Relaxed structures: P42/mnm MoO2(100) on F-43m BeS(110)

5 cells of MoO2(100) on 4 of BeS(110), with [010] along [001]; the film is strained by +1.7% and −1.0% in the plane and −0.2% along its normal. The learned potential PET-MAD placed the film on the substrate, for up to three pairs of terminations. DFT then relaxed up to 6 Å on each side of the interface, with the rest of the substrate held and the rest of the film rigid, and the same atoms of each slab alone.

The interface (44 Be, 25 Mo, 50 O and 44 S atoms), relaxed in r2SCAN+rVV10:
163
Lattice="0 4.8647 0 -13.7595 0 0 0 0 44.8" pbc="T T F"
S -12.042 3.59 7.222
S -8.602 3.59 7.222
S -5.162 3.59 7.222
S -1.722 3.59 7.222
Be -10.322 4.526 7.714
Be -6.882 4.526 7.714
Be -3.442 4.526 7.714
Be -0.002 4.526 7.714
S -13.758 1.22 9.03
S -10.318 1.22 9.03
S -6.878 1.22 9.03
S -3.438 1.22 9.03
Be -12.037 2.434 8.973
Be -8.597 2.434 8.973
Be -5.158 2.434 8.973
Be -1.718 2.434 8.973
S -12.039 3.641 10.728
S -8.599 3.641 10.728
S -5.159 3.641 10.728
S -1.719 3.641 10.728
Be -10.319 4.861 10.759
Be -6.879 4.861 10.759
Be -3.439 4.861 10.759
Be 0.001 4.861 10.759
S -10.32 1.216 12.452
S -6.88 1.216 12.452
S -3.44 1.216 12.452
S 0 1.216 12.452
Be -12.04 2.432 12.452
Be -8.6 2.432 12.452
Be -5.16 2.432 12.452
Be -1.72 2.432 12.452
Be -10.32 0 14.172
Be -6.88 0 14.172
Be -3.44 0 14.172
Be 0 0 14.172
S -12.04 3.648 14.172
S -8.6 3.648 14.172
S -5.16 3.648 14.172
S -1.72 3.648 14.172
S -10.32 1.216 15.892
S -6.88 1.216 15.892
S -3.44 1.216 15.892
S 0 1.216 15.892
Be -12.04 2.432 15.892
Be -8.6 2.432 15.892
Be -5.16 2.432 15.892
Be -1.72 2.432 15.892
Be -10.32 0 17.612
Be -6.88 0 17.612
Be -3.44 0 17.612
Be 0 0 17.612
S -12.04 3.648 17.612
S -8.6 3.648 17.612
S -5.16 3.648 17.612
S -1.72 3.648 17.612
S -10.32 1.216 19.332
S -6.88 1.216 19.332
S -3.44 1.216 19.332
S 0 1.216 19.332
Be -12.04 2.432 19.332
Be -8.6 2.432 19.332
Be -5.16 2.432 19.332
Be -1.72 2.432 19.332
S -8.596 3.647 21.029
S -12.042 3.658 21.021
Be -10.315 4.843 20.995
Be -6.878 4.852 21.041
Be -0.001 4.864 21.036
Be -3.439 0.014 21.102
S -5.156 3.646 21.088
S -1.719 3.659 21.081
S -10.319 1.214 22.647
S -13.724 1.221 22.731
S -6.922 1.182 22.744
Be -12.014 2.421 22.702
Be -8.613 2.41 22.719
S -3.424 1.271 22.848
Be -5.231 2.42 22.828
Be -1.658 2.469 22.831
Be -10.306 0.023 24.348
S -11.923 3.614 24.442
Be -13.527 0.107 24.51
S -8.728 3.578 24.47
Be -7.141 0.098 24.567
S -5.441 3.578 24.584
S -1.47 3.67 24.6
Be -3.366 0.496 24.797
O -10.316 1.002 25.551
O -4.64 1.022 25.644
O -13.218 1.208 25.643
O -7.482 1.161 25.684
O -2.259 1.179 25.757
Mo -11.549 2.207 26.499
Mo -6.032 2.224 26.533
Mo -0.817 2.214 26.542
Mo -9.097 2.173 26.56
Mo -3.661 2.162 26.843
O -13.167 3.32 27.415
O -7.558 3.29 27.44
O -2.08 3.334 27.609
O -10.363 3.383 27.554
O -4.909 3.402 27.691
O -11.752 0.947 27.953
O -9.039 0.857 28.047
O -0.825 0.938 27.996
O -6.25 0.957 28.019
O -3.555 0.896 28.218
Mo -7.542 4.649 28.964
Mo -13.092 4.669 28.967
Mo -10.495 4.678 29.019
Mo -5.07 4.691 29.105
Mo -2.032 4.665 29.056
O -9.039 3.623 30.004
O -3.51 3.64 30.046
O -6.32 3.541 30.097
O -11.789 3.568 30.052
O -0.741 3.568 30.061
O -13.149 1.14 30.421
O -10.42 1.149 30.444
O -7.633 1.141 30.436
O -4.908 1.147 30.498
O -2.125 1.143 30.465
Mo -11.777 2.225 31.468
Mo -9.025 2.225 31.468
Mo -6.274 2.225 31.468
Mo -3.522 2.225 31.468
Mo -0.77 2.225 31.468
O -13.153 3.282 32.541
O -10.402 3.282 32.541
O -7.65 3.282 32.541
O -4.898 3.282 32.541
O -2.146 3.282 32.541
O -11.779 0.859 32.895
O -9.027 0.859 32.895
O -6.275 0.859 32.895
O -3.523 0.859 32.895
O -0.772 0.859 32.895
Mo -13.155 4.643 33.88
Mo -10.403 4.643 33.88
Mo -7.651 4.643 33.88
Mo -4.899 4.643 33.88
Mo -2.147 4.643 33.88
O -11.777 3.599 35.029
O -9.025 3.599 35.029
O -6.274 3.599 35.029
O -3.522 3.599 35.029
O -0.77 3.599 35.029
O -13.155 1.088 35.441
O -10.403 1.088 35.441
O -7.651 1.088 35.441
O -4.899 1.088 35.441
O -2.147 1.088 35.441
Mo -11.781 2.242 36.294
Mo -9.03 2.242 36.294
Mo -6.278 2.242 36.294
Mo -3.526 2.242 36.294
Mo -0.774 2.242 36.294
O -13.16 2.425 37.609
O -10.408 2.425 37.609
O -7.656 2.425 37.609
O -4.904 2.425 37.609
O -2.152 2.425 37.609

The strained slab of P42/mnm MoO2(100) alone (25 Mo and 50 O atoms), relaxed in r2SCAN+rVV10:
75
Lattice="0 4.8647 0 -13.7595 0 0 0 0 25.6" pbc="T T F"
O -4.801 2.103 6.616
O -13.114 1.984 6.698
O -10.263 2.063 6.677
O -2.018 1.699 6.869
O -7.586 1.457 7.025
Mo -6.102 2.215 7.959
Mo -3.467 2.241 8.014
Mo -11.705 2.296 8.005
Mo -9.037 2.171 8.063
Mo -0.611 2.189 8.1
O -7.558 3.387 8.733
O -2.056 3.413 8.794
O -13.045 3.502 8.783
O -10.351 3.495 8.795
O -4.801 3.493 8.785
O -11.7 0.994 9.335
O -6.145 0.973 9.322
O -3.43 0.961 9.307
O -8.971 0.883 9.395
O -0.688 0.873 9.377
Mo -12.93 4.687 10.441
Mo -10.456 4.686 10.433
Mo -7.46 4.685 10.395
Mo -4.826 4.668 10.436
Mo -2.167 4.672 10.423
O -8.938 3.607 11.347
O -11.694 3.532 11.442
O -6.181 3.554 11.409
O -3.463 3.557 11.421
O -0.682 3.612 11.366
O -13.06 1.14 11.823
O -10.332 1.135 11.829
O -7.552 1.139 11.788
O -4.81 1.13 11.831
O -2.073 1.143 11.796
Mo -11.695 2.222 12.85
Mo -8.943 2.222 12.85
Mo -6.191 2.222 12.85
Mo -3.44 2.222 12.85
Mo -0.688 2.222 12.85
O -13.071 3.279 13.923
O -10.319 3.279 13.923
O -7.568 3.279 13.923
O -4.816 3.279 13.923
O -2.064 3.279 13.923
O -11.697 0.855 14.276
O -8.945 0.855 14.276
O -6.193 0.855 14.276
O -3.441 0.855 14.276
O -0.689 0.855 14.276
Mo -13.073 4.64 15.262
Mo -10.321 4.64 15.262
Mo -7.569 4.64 15.262
Mo -4.817 4.64 15.262
Mo -2.065 4.64 15.262
O -11.695 3.595 16.411
O -8.943 3.595 16.411
O -6.191 3.595 16.411
O -3.439 3.595 16.411
O -0.688 3.595 16.411
O -13.073 1.085 16.823
O -10.321 1.085 16.823
O -7.569 1.085 16.823
O -4.817 1.085 16.823
O -2.065 1.085 16.823
Mo -11.699 2.239 17.676
Mo -8.947 2.239 17.676
Mo -6.196 2.239 17.676
Mo -3.444 2.239 17.676
Mo -0.692 2.239 17.676
O -13.077 2.421 18.991
O -10.326 2.421 18.991
O -7.574 2.421 18.991
O -4.822 2.421 18.991
O -2.07 2.421 18.991
